Monoclinic LuInI6 from first principles

The starting structure is a guess, made by putting other elements into another crystal's structure, and relaxing or resizing it with learned potentials.

Method
Structure relaxed by HSE06+D3 in the program VASP. Relaxed separately: r2SCAN+D3(BJ) (VASP) and the machine-learned potential PET-MAD-S 1.6+D3(BJ).

Computing times, on virtual CPUs of a shared Intel Xeon server
Method | k-points | One run
HSE06+D3 (VASP) | 2×2×2 | not given
r2SCAN+D3(BJ) (VASP) | 4×4×4 | not given
mBEEF (VASP) | 4×4×4 | not given
SCAN (GPAW) | 4×4×4 | 3.9 min on 8 CPUs
PET-MAD-S 1.6+D3(BJ) | n/a | under 1 s on 1 CPU
One run is the wall time to compute the 8-atom cell from scratch, at fixed geometry with those k-points, plus any analysis of its bands, orbitals and charges, which differs between methods. Semilocal runs correct the energies, forces and stresses of HSE06+D3 (VASP) for a coarse k-mesh, and a single run's time leaves them out.

Spin-orbit coupling is left out of the properties listed below, though the crystal holds I. The formation energy's elemental references include the I2 molecule. HSE06+D3 (VASP): In tests on layered crystals, this functional mostly had a layer's own lattice within 1%, but put the layers 2 to 3% too far apart. The HSE06+D3 k-mesh is coarse, which can put its gap about 0.05 eV off.

Structure
The crystal is monoclinic (C2). Its primitive cell in POSCAR format:
LuInI6
1.0
3.7048 -6.418 -0.0016
3.7048 6.418 -0.0016
-2.416 0 7.1517
In I Lu
1 6 1
Direct
0.667 0.333 0
0.058 0.3963 0.2411
0.6037 0.942 0.7589
0.9036 0.5829 0.7624
0.4171 0.0964 0.2376
0.7583 0.7386 0.2388
0.2614 0.2417 0.7612
0 0 0

Lu has 6 I at 2.98 Å; In has 6 I at 2.92 to 2.93 Å.

Properties
Property | HSE06+D3 | r2SCAN+D3(BJ) | PET-MAD-S 1.6+D3(BJ)
Band gap (eV) | 2.61 | 1.89 | n/a
Formation energy (eV/atom) | n/a | −1.354 | −1.363
Volume per atom (Å³) | 42.51 | 40.77 | 39.82
Bulk modulus (GPa) | n/a | n/a | 12
Harmonic-mean electron mass (m_e) | n/a | 1.259 | n/a
Harmonic-mean hole mass (m_e) | 1.13 | 1.08 | n/a

In HSE06+D3 the gap is indirect; the valence edge is mainly I p.

Stability
At 0 K, PET-MAD-S 1.6+D3(BJ) finds no imaginary vibration in a supercell of 64 atoms.